Relaxed surfaces of Hg7SnAs4I6 (P213)

Miller indices refer to the conventional cell with roughly a = 13.5 Å. A slab's termination, or an adsorbate's site, needn't be the most stable one. Unless it was free, the lattice is the bulk crystal's, which may come from another functional.

A (100) slab (16 As, 28 Hg, 24 I and 4 Sn atoms), relaxed in RPBE with the first 54 atoms held:
72
Lattice="13.7775 0 0 0 13.7775 0 0 0 29.7311" pbc="T T F"
Hg 11.252 5.527 10.409
As 12.756 12.756 10.4
As 0.95 7.839 10.471
Hg 13.685 10.284 10.476
I 4.031 4.281 10.66
As 6.397 0.492 10.929
Hg 7.358 6.42 10.952
I 3.758 11.195 11.125
Hg 10.284 12.832 11.329
Hg 3.395 7.834 11.513
I 10.647 9.471 11.718
Hg 0.469 0.469 11.89
As 13.285 6.397 11.913
I 10.92 2.608 12.182
Hg 4.363 1.362 12.434
As 5.867 7.91 12.442
Hg 6.796 10.383 12.367
As 7.839 12.827 12.372
Hg 1.013 4.363 12.783
As 1.954 1.954 13.375
Hg 12.416 7.901 13.947
I 6.592 3.131 14.004
I 0.761 10.92 14.029
I 9.496 6.128 14.279
I 2.583 6.592 14.552
Sn 3.575 10.203 14.735
Hg 7.834 0.092 14.816
Hg 5.943 6.981 14.915
Sn 10.203 3.314 14.996
I 11.195 13.481 15.179
I 4.281 13.017 15.452
I 13.017 4.031 15.702
I 7.185 10.02 15.727
Hg 1.362 1.013 15.784
As 11.823 8.843 16.356
Hg 12.765 11.252 16.948
As 7.91 1.021 17.289
Hg 9.415 8.25 17.297
Hg 6.981 3.494 17.365
As 5.938 5.938 17.36
I 2.858 9.496 17.549
Hg 13.309 7.358 17.841
As 0.492 13.285 17.818
I 3.131 2.583 18.013
Hg 10.383 0.945 18.218
Hg 3.494 5.943 18.402
I 10.02 4.306 18.607
As 7.381 7.381 18.802
Hg 6.42 13.309 18.779
I 9.747 11.17 19.071
As 12.827 0.95 19.26
Hg 0.092 3.395 19.255
As 1.021 5.867 19.331
Hg 2.526 12.416 19.323
I 12.512 0.298 5.402
I 5.245 11.686 6.588
I 2.896 6.288 6.885
Sn 2.933 3.651 7.875
Hg 12.722 13.636 8.006
I 0.129 3.325 8.756
Hg 5.627 12.743 8.996
As 8.839 5.026 9.316
Hg 7.871 2.788 10.358
Hg 5.906 9.677 19.373
As 4.938 11.915 20.415
Hg 8.151 5.854 20.735
I 13.648 10.213 20.975
Hg 1.056 6.747 21.726
Sn 10.845 10.54 21.857
I 10.882 13.177 22.846
I 8.532 4.797 23.143
I 1.265 7.187 24.33

A (100) slab (16 As, 28 Hg, 24 I and 4 Sn atoms), relaxed in RPBE with the first 59 atoms held:
72
Lattice="13.7775 0 0 0 13.7775 0 0 0 29.7311" pbc="T T F"
I 12.512 0.298 4.152
I 5.245 11.686 5.338
I 2.896 6.288 5.635
Sn 2.933 3.651 6.625
Hg 12.722 13.636 6.756
I 0.129 3.325 7.506
Hg 5.627 12.743 7.746
As 8.839 5.026 8.066
Hg 7.871 2.788 9.108
As 12.756 12.756 9.15
Hg 11.252 5.527 9.159
As 0.95 7.839 9.221
Hg 13.685 10.284 9.226
I 4.031 4.281 9.41
As 6.397 0.492 9.679
Hg 7.358 6.42 9.702
I 3.758 11.195 9.875
Hg 10.284 12.832 10.079
Hg 3.395 7.834 10.263
I 10.647 9.471 10.468
Hg 0.469 0.469 10.64
As 13.285 6.397 10.663
I 10.92 2.608 10.932
Hg 6.796 10.383 11.117
As 7.839 12.827 11.122
Hg 4.363 1.362 11.184
As 5.867 7.91 11.192
Hg 1.013 4.363 11.533
As 1.954 1.954 12.125
Hg 12.416 7.901 12.697
I 6.592 3.131 12.754
I 0.761 10.92 12.779
I 9.496 6.128 13.029
I 2.583 6.592 13.302
Sn 3.575 10.203 13.485
Hg 7.834 0.092 13.566
Sn 10.203 3.314 13.746
Hg 5.943 6.981 13.665
I 11.195 13.481 13.929
I 4.281 13.017 14.202
Hg 1.362 1.013 14.534
I 13.017 4.031 14.452
I 7.185 10.02 14.477
As 11.823 8.843 15.106
Hg 12.765 11.252 15.698
As 7.91 1.021 16.039
Hg 9.415 8.25 16.047
Hg 6.981 3.494 16.115
As 5.938 5.938 16.11
I 2.858 9.496 16.299
Hg 13.309 7.358 16.591
As 0.492 13.285 16.568
I 3.131 2.583 16.763
Hg 10.383 0.945 16.968
Hg 3.494 5.943 17.152
I 10.02 4.306 17.357
Hg 6.42 13.309 17.529
As 7.381 7.381 17.552
I 9.747 11.17 17.821
Hg 0.089 3.111 17.805
Hg 2.752 12.489 17.82
As 0.995 5.686 17.966
Hg 5.941 9.673 18.095
As 12.786 0.753 18.17
As 4.973 11.905 19.127
Hg 8.083 5.825 19.486
I 13.505 9.876 19.673
Hg 0.996 6.423 20.406
Sn 10.76 10.363 20.598
I 11.024 12.958 21.673
I 8.356 4.662 21.856
I 1.159 6.757 23.031

A (100) slab with H added as an adsorbate (16 As, 1 H, 28 Hg, 24 I and 4 Sn atoms), relaxed in RPBE with the first 59 atoms held:
73
Lattice="13.7775 0 0 0 13.7775 0 0 0 29.7311" pbc="T T F"
I 12.512 0.298 4.152
I 5.245 11.686 5.338
I 2.896 6.288 5.635
Sn 2.933 3.651 6.625
Hg 12.722 13.636 6.756
I 0.129 3.325 7.506
Hg 5.627 12.743 7.746
As 8.839 5.026 8.066
Hg 7.871 2.788 9.108
As 12.756 12.756 9.15
Hg 11.252 5.527 9.159
As 0.95 7.839 9.221
Hg 13.685 10.284 9.226
I 4.031 4.281 9.41
As 6.397 0.492 9.679
Hg 7.358 6.42 9.702
I 3.758 11.195 9.875
Hg 10.284 12.832 10.079
Hg 3.395 7.834 10.263
I 10.647 9.471 10.468
Hg 0.469 0.469 10.64
As 13.285 6.397 10.663
I 10.92 2.608 10.932
Hg 6.796 10.383 11.117
As 7.839 12.827 11.122
Hg 4.363 1.362 11.184
As 5.867 7.91 11.192
Hg 1.013 4.363 11.533
As 1.954 1.954 12.125
Hg 12.416 7.901 12.697
I 6.592 3.131 12.754
I 0.761 10.92 12.779
I 9.496 6.128 13.029
I 2.583 6.592 13.302
Sn 3.575 10.203 13.485
Hg 7.834 0.092 13.566
Sn 10.203 3.314 13.746
Hg 5.943 6.981 13.665
I 11.195 13.481 13.929
I 4.281 13.017 14.202
Hg 1.362 1.013 14.534
I 13.017 4.031 14.452
I 7.185 10.02 14.477
As 11.823 8.843 15.106
Hg 12.765 11.252 15.698
As 7.91 1.021 16.039
Hg 9.415 8.25 16.047
Hg 6.981 3.494 16.115
As 5.938 5.938 16.11
I 2.858 9.496 16.299
Hg 13.309 7.358 16.591
As 0.492 13.285 16.568
I 3.131 2.583 16.763
Hg 10.383 0.945 16.968
Hg 3.494 5.943 17.152
I 10.02 4.306 17.357
Hg 6.42 13.309 17.529
As 7.381 7.381 17.552
I 9.747 11.17 17.821
As 12.857 1.076 17.833
Hg 2.755 12.494 17.854
Hg 0.294 3.405 17.952
As 1.047 5.897 18.13
Hg 5.928 9.658 18.088
As 4.983 11.9 19.134
H 12.882 0.45 19.228
Hg 7.944 5.782 19.487
I 13.585 10.157 19.747
Hg 0.796 6.66 20.565
Sn 10.805 10.529 20.612
I 10.938 13.199 21.57
I 8.089 4.466 21.791
I 0.585 7.014 23.187

A (100) slab with H added as an adsorbate (16 As, 1 H, 28 Hg, 24 I and 4 Sn atoms), relaxed in RPBE with the first 59 atoms held:
73
Lattice="13.7775 0 0 0 13.7775 0 0 0 29.7311" pbc="T T F"
I 12.512 0.298 4.152
I 5.245 11.686 5.338
I 2.896 6.288 5.635
Sn 2.933 3.651 6.625
Hg 12.722 13.636 6.756
I 0.129 3.325 7.506
Hg 5.627 12.743 7.746
As 8.839 5.026 8.066
Hg 7.871 2.788 9.108
As 12.756 12.756 9.15
Hg 11.252 5.527 9.159
As 0.95 7.839 9.221
Hg 13.685 10.284 9.226
I 4.031 4.281 9.41
As 6.397 0.492 9.679
Hg 7.358 6.42 9.702
I 3.758 11.195 9.875
Hg 10.284 12.832 10.079
Hg 3.395 7.834 10.263
I 10.647 9.471 10.468
Hg 0.469 0.469 10.64
As 13.285 6.397 10.663
I 10.92 2.608 10.932
Hg 6.796 10.383 11.117
As 7.839 12.827 11.122
Hg 4.363 1.362 11.184
As 5.867 7.91 11.192
Hg 1.013 4.363 11.533
As 1.954 1.954 12.125
Hg 12.416 7.901 12.697
I 6.592 3.131 12.754
I 0.761 10.92 12.779
I 9.496 6.128 13.029
I 2.583 6.592 13.302
Sn 3.575 10.203 13.485
Hg 7.834 0.092 13.566
Sn 10.203 3.314 13.746
Hg 5.943 6.981 13.665
I 11.195 13.481 13.929
I 4.281 13.017 14.202
Hg 1.362 1.013 14.534
I 13.017 4.031 14.452
I 7.185 10.02 14.477
As 11.823 8.843 15.106
Hg 12.765 11.252 15.698
As 7.91 1.021 16.039
Hg 9.415 8.25 16.047
Hg 6.981 3.494 16.115
As 5.938 5.938 16.11
I 2.858 9.496 16.299
Hg 13.309 7.358 16.591
As 0.492 13.285 16.568
I 3.131 2.583 16.763
Hg 10.383 0.945 16.968
Hg 3.494 5.943 17.152
I 10.02 4.306 17.357
Hg 6.42 13.309 17.529
As 7.381 7.381 17.552
I 9.747 11.17 17.821
H 12.905 2.027 16.588
Hg 2.743 12.478 17.838
As 12.873 1.15 17.861
Hg 5.934 9.665 18.093
As 1.112 5.992 18.217
Hg 0.552 3.39 18.449
As 4.975 11.901 19.129
Hg 8.03 5.815 19.491
I 13.564 10.218 19.751
Hg 1.439 7.125 20.494
Sn 10.78 10.603 20.636
I 10.914 13.282 21.522
I 8.261 4.608 21.845
I 2.137 7.75 22.981

A (100) slab with H added as an adsorbate (16 As, 1 H, 28 Hg, 24 I and 4 Sn atoms), relaxed in RPBE with the first 59 atoms held:
73
Lattice="13.7775 0 0 0 13.7775 0 0 0 29.7311" pbc="T T F"
I 12.512 0.298 4.152
I 5.245 11.686 5.338
I 2.896 6.288 5.635
Sn 2.933 3.651 6.625
Hg 12.722 13.636 6.756
I 0.129 3.325 7.506
Hg 5.627 12.743 7.746
As 8.839 5.026 8.066
Hg 7.871 2.788 9.108
As 12.756 12.756 9.15
Hg 11.252 5.527 9.159
As 0.95 7.839 9.221
Hg 13.685 10.284 9.226
I 4.031 4.281 9.41
As 6.397 0.492 9.679
Hg 7.358 6.42 9.702
I 3.758 11.195 9.875
Hg 10.284 12.832 10.079
Hg 3.395 7.834 10.263
I 10.647 9.471 10.468
Hg 0.469 0.469 10.64
As 13.285 6.397 10.663
I 10.92 2.608 10.932
Hg 6.796 10.383 11.117
As 7.839 12.827 11.122
Hg 4.363 1.362 11.184
As 5.867 7.91 11.192
Hg 1.013 4.363 11.533
As 1.954 1.954 12.125
Hg 12.416 7.901 12.697
I 6.592 3.131 12.754
I 0.761 10.92 12.779
I 9.496 6.128 13.029
I 2.583 6.592 13.302
Sn 3.575 10.203 13.485
Hg 7.834 0.092 13.566
Sn 10.203 3.314 13.746
Hg 5.943 6.981 13.665
I 11.195 13.481 13.929
I 4.281 13.017 14.202
Hg 1.362 1.013 14.534
I 13.017 4.031 14.452
I 7.185 10.02 14.477
As 11.823 8.843 15.106
Hg 12.765 11.252 15.698
As 7.91 1.021 16.039
Hg 9.415 8.25 16.047
Hg 6.981 3.494 16.115
As 5.938 5.938 16.11
I 2.858 9.496 16.299
Hg 13.309 7.358 16.591
As 0.492 13.285 16.568
I 3.131 2.583 16.763
Hg 10.383 0.945 16.968
Hg 3.494 5.943 17.152
I 10.02 4.306 17.357
Hg 6.42 13.309 17.529
As 7.381 7.381 17.552
I 9.747 11.17 17.821
Hg 2.748 12.46 17.822
Hg 5.946 9.668 18.094
As 12.613 0.287 18.249
Hg 0.411 3.487 18.194
As 1.111 6.044 18.207
H 13.222 1.802 18.397
As 4.975 11.898 19.127
Hg 8.144 5.874 19.5
I 13.444 10.074 19.924
Hg 1.322 7.078 20.556
Sn 10.623 10.5 20.661
I 10.748 13.167 21.617
I 8.57 4.809 21.897
I 1.958 7.506 23.104

A (100) slab with H added as an adsorbate (16 As, 1 H, 28 Hg, 24 I and 4 Sn atoms, net moment 0.6 μB), relaxed in RPBE with the first 59 atoms held:
73
Lattice="13.7775 0 0 0 13.7775 0 0 0 29.7311" pbc="T T F"
I 12.512 0.298 4.152
I 5.245 11.686 5.338
I 2.896 6.288 5.635
Sn 2.933 3.651 6.625
Hg 12.722 13.636 6.756
I 0.129 3.325 7.506
Hg 5.627 12.743 7.746
As 8.839 5.026 8.066
Hg 7.871 2.788 9.108
As 12.756 12.756 9.15
Hg 11.252 5.527 9.159
As 0.95 7.839 9.221
Hg 13.685 10.284 9.226
I 4.031 4.281 9.41
As 6.397 0.492 9.679
Hg 7.358 6.42 9.702
I 3.758 11.195 9.875
Hg 10.284 12.832 10.079
Hg 3.395 7.834 10.263
I 10.647 9.471 10.468
Hg 0.469 0.469 10.64
As 13.285 6.397 10.663
I 10.92 2.608 10.932
Hg 6.796 10.383 11.117
As 7.839 12.827 11.122
Hg 4.363 1.362 11.184
As 5.867 7.91 11.192
Hg 1.013 4.363 11.533
As 1.954 1.954 12.125
Hg 12.416 7.901 12.697
I 6.592 3.131 12.754
I 0.761 10.92 12.779
I 9.496 6.128 13.029
I 2.583 6.592 13.302
Sn 3.575 10.203 13.485
Hg 7.834 0.092 13.566
Sn 10.203 3.314 13.746
Hg 5.943 6.981 13.665
I 11.195 13.481 13.929
I 4.281 13.017 14.202
Hg 1.362 1.013 14.534
I 13.017 4.031 14.452
I 7.185 10.02 14.477
As 11.823 8.843 15.106
Hg 12.765 11.252 15.698
As 7.91 1.021 16.039
Hg 9.415 8.25 16.047
Hg 6.981 3.494 16.115
As 5.938 5.938 16.11
I 2.858 9.496 16.299
Hg 13.309 7.358 16.591
As 0.492 13.285 16.568
I 3.131 2.583 16.763
Hg 10.383 0.945 16.968
Hg 3.494 5.943 17.152
I 10.02 4.306 17.357
Hg 6.42 13.309 17.529
As 7.381 7.381 17.552
I 9.747 11.17 17.821
Hg 2.747 12.462 17.822
Hg 5.944 9.669 18.094
Hg 0.413 3.489 18.228
As 1.116 6.053 18.213
As 12.611 0.28 18.252
H 13.225 1.79 18.413
As 4.974 11.899 19.127
Hg 8.117 5.845 19.488
I 13.451 10.093 19.934
Hg 1.417 7.131 20.531
Sn 10.626 10.509 20.661
I 10.725 13.177 21.612
I 8.455 4.721 21.873
I 2.192 7.61 23.032

A (100) slab with H added as an adsorbate (16 As, 1 H, 28 Hg, 24 I and 4 Sn atoms), relaxed in RPBE with the first 59 atoms held:
73
Lattice="13.7775 0 0 0 13.7775 0 0 0 29.7311" pbc="T T F"
I 12.512 0.298 4.152
I 5.245 11.686 5.338
I 2.896 6.288 5.635
Sn 2.933 3.651 6.625
Hg 12.722 13.636 6.756
I 0.129 3.325 7.506
Hg 5.627 12.743 7.746
As 8.839 5.026 8.066
Hg 7.871 2.788 9.108
As 12.756 12.756 9.15
Hg 11.252 5.527 9.159
As 0.95 7.839 9.221
Hg 13.685 10.284 9.226
I 4.031 4.281 9.41
As 6.397 0.492 9.679
Hg 7.358 6.42 9.702
I 3.758 11.195 9.875
Hg 10.284 12.832 10.079
Hg 3.395 7.834 10.263
I 10.647 9.471 10.468
Hg 0.469 0.469 10.64
As 13.285 6.397 10.663
I 10.92 2.608 10.932
Hg 6.796 10.383 11.117
As 7.839 12.827 11.122
Hg 4.363 1.362 11.184
As 5.867 7.91 11.192
Hg 1.013 4.363 11.533
As 1.954 1.954 12.125
Hg 12.416 7.901 12.697
I 6.592 3.131 12.754
I 0.761 10.92 12.779
I 9.496 6.128 13.029
I 2.583 6.592 13.302
Sn 3.575 10.203 13.485
Hg 7.834 0.092 13.566
Sn 10.203 3.314 13.746
Hg 5.943 6.981 13.665
I 11.195 13.481 13.929
I 4.281 13.017 14.202
Hg 1.362 1.013 14.534
I 13.017 4.031 14.452
I 7.185 10.02 14.477
As 11.823 8.843 15.106
Hg 12.765 11.252 15.698
As 7.91 1.021 16.039
Hg 9.415 8.25 16.047
Hg 6.981 3.494 16.115
As 5.938 5.938 16.11
I 2.858 9.496 16.299
Hg 13.309 7.358 16.591
As 0.492 13.285 16.568
I 3.131 2.583 16.763
Hg 10.383 0.945 16.968
Hg 3.494 5.943 17.152
I 10.02 4.306 17.357
Hg 6.42 13.309 17.529
As 7.381 7.381 17.552
I 9.747 11.17 17.821
Hg 0.063 3.092 17.837
Hg 2.76 12.52 17.809
As 0.99 5.67 17.956
Hg 5.888 9.642 18.072
As 12.783 0.723 18.177
As 4.969 11.893 19.119
Hg 8.082 5.801 19.47
Hg 1.061 6.565 20.333
Sn 9.712 11.443 20.632
H 8.342 10.516 21.163
I 9.378 0.284 21.341
I 11.996 10.337 21.635
I 8.351 4.674 21.881
I 1.29 7.471 22.828

A (100) slab with H added as an adsorbate (16 As, 1 H, 28 Hg, 24 I and 4 Sn atoms, net moment 1 μB), relaxed in RPBE with the first 59 atoms held:
73
Lattice="13.7775 0 0 0 13.7775 0 0 0 29.7311" pbc="T T F"
I 12.512 0.298 4.152
I 5.245 11.686 5.338
I 2.896 6.288 5.635
Sn 2.933 3.651 6.625
Hg 12.722 13.636 6.756
I 0.129 3.325 7.506
Hg 5.627 12.743 7.746
As 8.839 5.026 8.066
Hg 7.871 2.788 9.108
As 12.756 12.756 9.15
Hg 11.252 5.527 9.159
As 0.95 7.839 9.221
Hg 13.685 10.284 9.226
I 4.031 4.281 9.41
As 6.397 0.492 9.679
Hg 7.358 6.42 9.702
I 3.758 11.195 9.875
Hg 10.284 12.832 10.079
Hg 3.395 7.834 10.263
I 10.647 9.471 10.468
Hg 0.469 0.469 10.64
As 13.285 6.397 10.663
I 10.92 2.608 10.932
Hg 6.796 10.383 11.117
As 7.839 12.827 11.122
Hg 4.363 1.362 11.184
As 5.867 7.91 11.192
Hg 1.013 4.363 11.533
As 1.954 1.954 12.125
Hg 12.416 7.901 12.697
I 6.592 3.131 12.754
I 0.761 10.92 12.779
I 9.496 6.128 13.029
I 2.583 6.592 13.302
Sn 3.575 10.203 13.485
Hg 7.834 0.092 13.566
Sn 10.203 3.314 13.746
Hg 5.943 6.981 13.665
I 11.195 13.481 13.929
I 4.281 13.017 14.202
Hg 1.362 1.013 14.534
I 13.017 4.031 14.452
I 7.185 10.02 14.477
As 11.823 8.843 15.106
Hg 12.765 11.252 15.698
As 7.91 1.021 16.039
Hg 9.415 8.25 16.047
Hg 6.981 3.494 16.115
As 5.938 5.938 16.11
I 2.858 9.496 16.299
Hg 13.309 7.358 16.591
As 0.492 13.285 16.568
I 3.131 2.583 16.763
Hg 10.383 0.945 16.968
Hg 3.494 5.943 17.152
I 10.02 4.306 17.357
Hg 6.42 13.309 17.529
As 7.381 7.381 17.552
I 9.747 11.17 17.821
Hg 0.069 3.122 17.8
As 0.995 5.685 17.963
Hg 2.676 12.845 17.964
As 12.778 0.759 18.161
H 6.277 8.537 18.158
Hg 5.305 10.096 18.755
As 4.796 12.583 19.418
Hg 8.026 5.801 19.497
I 13.469 9.818 19.692
Hg 1.033 6.415 20.405
Sn 10.724 10.339 20.596
I 11.018 12.923 21.69
I 8.252 4.573 21.842
I 1.288 6.741 23.025

A (110) slab (32 As, 56 Hg, 48 I and 8 Sn atoms), relaxed in r2SCAN+rVV10 with the first 76 atoms held:
144
Lattice="13.1838 0 0 0 18.6448 0 0 0 32.9306" pbc="T T F"
I 2.755 11.57 11.347
Hg 4.162 0.166 11.656
As 8.505 4.661 12.062
Hg 12.206 13.123 12.191
I 4.125 15.428 12.316
I 10.775 15.948 12.272
I 10.429 1.241 12.354
Hg 0.895 6.992 12.443
Hg 7.487 16.314 12.431
I 3.837 3.42 12.52
I 4.183 7.358 12.602
I 10.717 7.878 12.558
Hg 5.614 10.183 12.682
As 1.913 0 12.811
Hg 10.754 4.495 13.218
I 9.347 11.736 13.527
Hg 1.213 16.394 13.741
Hg 0.978 2.085 13.907
I 6.217 0.527 14.039
Hg 7.07 4.661 14.091
As 0.474 13.984 14.097
I 0.375 10.05 14.24
Hg 2.43 12.434 14.601
As 12.71 3.991 14.767
As 0.918 5.96 14.767
As 4.679 11.279 14.767
Hg 6.114 13.307 14.767
As 7.552 15.341 14.767
Sn 9.683 18.355 14.767
I 7.304 8.353 14.971
Sn 10.093 9.322 15.057
Hg 3.292 5.297 15.397
Hg 9.892 14.613 15.403
I 12.472 18.441 15.736
As 5.632 4.661 16.124
As 12.265 13.984 16.066
I 9.058 2.21 16.212
I 3.154 15.952 16.205
Hg 0.005 7.622 16.462
Hg 6.587 16.95 16.468
I 2.409 2.166 16.732
I 10.03 6.099 16.736
Hg 5.379 10.349 17.019
Hg 5.697 2.324 17.098
Hg 12.289 11.659 17.098
Hg 11.97 3.635 17.177
I 3.438 7.885 17.46
I 9 11.818 17.464
Hg 6.597 6.362 17.734
Hg 13.179 15.679 17.728
I 2.467 11.774 17.984
I 9.746 16.676 17.991
As 5.674 0 18.13
As 12.224 9.322 18.072
I 5.88 14.187 18.459
Hg 9.884 8.686 18.799
Hg 3.3 18.015 18.793
Sn 3.501 4.661 19.139
I 0.712 5.63 19.225
Hg 12.706 0.676 19.429
As 11.271 2.705 19.429
As 7.51 8.024 19.429
As 6.118 9.993 19.429
Sn 3.091 14.273 19.429
As 0.96 17.288 19.429
Hg 9.022 1.55 19.595
I 6.967 3.933 19.956
As 7.066 0 20.099
Hg 0.478 9.322 20.105
I 12.808 13.457 20.157
Hg 7.57 11.899 20.289
Hg 7.805 16.235 20.455
I 2.755 2.247 20.669
Hg 4.162 9.489 20.978
As 8.505 13.984 21.385
Hg 12.206 3.801 21.513
Hg 0.669 15.909 6.298
I 2.791 12.561 6.848
I 9.809 15.395 7.047
I 4.525 16.571 6.975
I 8.54 2.071 7.717
Hg 4.597 10.922 8.018
Hg 4.882 0.469 8.192
I 2.589 2.238 8.238
Hg 11.104 4.96 8.279
Hg 11.88 2.429 8.36
As 12.42 18.596 8.486
I 9.891 7.464 8.576
Hg 10.906 13.548 8.596
As 5.715 8.783 8.67
Hg 6.697 15.745 8.701
I 5.796 5 9.079
I 6.821 13.025 9.365
Hg 10.147 18.123 9.475
Hg 3.38 8.28 9.687
Sn 3.356 14.027 9.776
As 0.949 7.493 9.921
I 0.636 15.074 9.917
Hg 13.017 9.728 9.978
Sn 2.977 4.68 10.062
As 11.411 11.72 10.203
As 7.716 17.504 10.216
As 6.221 0.754 10.304
Hg 7.82 2.944 10.307
Hg 9.143 10.578 10.428
Hg 0.444 0.045 10.714
As 6.951 9.305 10.697
I 13.171 3.895 11.096
Hg 7.786 6.957 11.231
I 10.817 6.607 21.544
Hg 7.562 6.792 21.626
I 4.16 6.126 21.686
I 10.389 10.522 21.71
I 4.282 16.662 21.694
I 3.823 12.711 21.844
Hg 0.857 16.192 21.75
I 10.706 17.248 21.806
Hg 5.569 0.895 22.051
As 1.883 9.46 22.176
Hg 10.767 13.784 22.683
Hg 1.208 7.101 22.793
Hg 0.759 11.733 22.971
I 9.56 2.212 23.306
Hg 6.836 14.086 23.31
As 0.587 4.703 23.37
I 6.41 9.896 23.435
I 0.403 0.832 23.673
Hg 2.745 3.253 23.73
As 7.677 5.756 23.911
Hg 6.286 3.648 23.951
Sn 9.248 9.396 24.143
As 0.678 15.561 24.173
As 4.729 1.743 24.32
Hg 10.169 5.37 24.414
As 12.683 13.454 24.366
Sn 11.009 18.484 24.364
Hg 3.163 14.98 24.496
Hg 5.797 7.052 24.937
As 12.458 4.944 25.438
As 5.521 14.538 25.425
I 6.332 17.022 25.372
I 9.343 11.783 25.603
I 3.355 7.514 25.824
I 12.654 7.509 25.91

A (110) slab (32 As, 56 Hg, 48 I and 8 Sn atoms), relaxed in r2SCAN+rVV10 with the first 98 atoms held:
144
Lattice="13.1838 0 0 0 18.6448 0 0 0 35.8654" pbc="T T F"
Hg 9.892 5.291 11.577
Hg 3.292 14.62 11.57
I 12.472 9.118 11.91
As 12.265 4.661 12.24
As 5.632 13.984 12.298
I 3.154 6.63 12.379
I 9.058 11.532 12.386
Hg 6.587 7.627 12.642
Hg 0.005 16.944 12.636
I 2.409 11.488 12.906
I 10.03 15.421 12.909
Hg 5.379 1.027 13.192
Hg 12.289 2.337 13.272
Hg 5.697 11.647 13.271
Hg 11.97 12.957 13.351
I 9 2.496 13.637
I 3.438 17.207 13.634
Hg 13.179 6.356 13.901
Hg 6.597 15.684 13.907
As 12.224 0 14.245
I 2.467 2.451 14.157
I 9.746 7.354 14.164
As 5.674 9.322 14.303
I 5.88 4.865 14.633
Hg 3.3 8.693 14.966
Hg 9.884 18.009 14.973
Sn 3.501 13.984 15.312
I 0.712 14.953 15.398
As 6.118 0.671 15.602
Sn 3.091 4.951 15.602
As 0.96 7.965 15.602
Hg 12.706 9.999 15.602
As 11.271 12.027 15.602
As 7.51 17.346 15.602
Hg 9.022 10.872 15.768
I 6.967 13.256 16.129
Hg 0.478 0 16.278
I 12.808 4.134 16.33
As 7.066 9.322 16.273
Hg 7.57 2.576 16.462
Hg 7.805 6.912 16.629
I 2.755 11.57 16.843
Hg 4.162 0.166 17.152
As 8.505 4.661 17.558
Hg 12.206 13.123 17.687
I 10.429 1.241 17.85
I 4.125 15.428 17.812
I 10.775 15.948 17.768
Hg 0.895 6.992 17.939
Hg 7.487 16.314 17.927
I 3.837 3.42 18.016
I 4.183 7.358 18.098
I 10.717 7.878 18.053
Hg 5.614 10.183 18.178
As 1.913 0 18.307
Hg 10.754 4.495 18.714
I 9.347 11.736 19.023
Hg 1.213 16.394 19.237
Hg 0.978 2.085 19.403
I 6.217 0.527 19.535
Hg 7.07 4.661 19.587
As 0.474 13.984 19.593
I 0.375 10.05 19.736
Hg 2.43 12.434 20.097
As 12.71 3.991 20.263
As 0.918 5.96 20.263
As 4.679 11.279 20.263
Hg 6.114 13.307 20.263
As 7.552 15.341 20.263
Sn 9.683 18.355 20.263
I 7.304 8.353 20.467
Sn 10.093 9.322 20.553
Hg 3.292 5.297 20.893
Hg 9.892 14.613 20.899
I 12.472 18.441 21.232
As 5.632 4.661 21.62
As 12.265 13.984 21.562
I 9.058 2.21 21.708
I 3.154 15.952 21.701
Hg 0.005 7.622 21.958
Hg 6.587 16.95 21.964
I 2.409 2.166 22.228
I 10.03 6.099 22.232
Hg 5.379 10.349 22.514
Hg 5.697 2.324 22.594
Hg 12.289 11.659 22.594
Hg 11.97 3.635 22.673
I 3.438 7.885 22.956
I 9 11.818 22.96
Hg 6.597 6.362 23.23
Hg 13.179 15.679 23.224
I 2.467 11.774 23.48
I 9.746 16.676 23.487
As 5.674 0 23.626
As 12.224 9.322 23.567
I 5.88 14.187 23.955
Hg 9.884 8.686 24.295
Hg 3.3 18.015 24.289
I 7.551 7.615 6.201
As 8.713 14.185 8.366
Hg 7.328 16.533 8.364
I 10.373 10.307 8.521
I 10.472 17.367 8.551
Hg 7.496 6.93 8.713
Hg 7.756 11.814 8.731
Hg 5.862 0.01 9.154
I 9.127 2.611 9.385
I 6.049 9.926 9.8
Hg 10.882 13.94 9.881
I 0.255 1.11 10.288
Hg 7.44 14.249 10.586
As 4.683 1.735 10.812
As 0.937 15.374 10.797
Sn 10.337 0.412 10.904
Hg 6.242 3.695 10.863
As 1.085 5.275 10.867
Hg 2.475 3.104 10.985
As 7.493 5.907 10.987
As 13.049 13.192 11.015
Sn 9.761 9.012 11.118
I 7.537 17.867 11.665
I 0.946 5.439 24.2
Sn 3.169 14.294 24.747
Hg 9.067 1.557 24.88
As 6.457 10.114 24.851
As 0.901 17.399 24.879
Hg 12.834 0.966 25.003
Sn 3.745 4.249 24.962
As 7.677 18.031 24.998
As 11.275 2.927 25.053
As 7.529 7.932 25.068
Hg 0.848 9.057 25.279
I 6.847 3.551 25.578
Hg 4.29 9.366 25.984
I 12.641 13.38 26.066
I 2.535 2.05 26.48
Hg 12.454 4.651 26.711
Hg 1.164 11.492 27.135
Hg 0.904 16.376 27.153
I 3.88 5.939 27.315
I 3.781 12.999 27.345
Hg 0.736 6.773 27.501
As 2.121 9.121 27.5
I 0.959 15.691 29.664
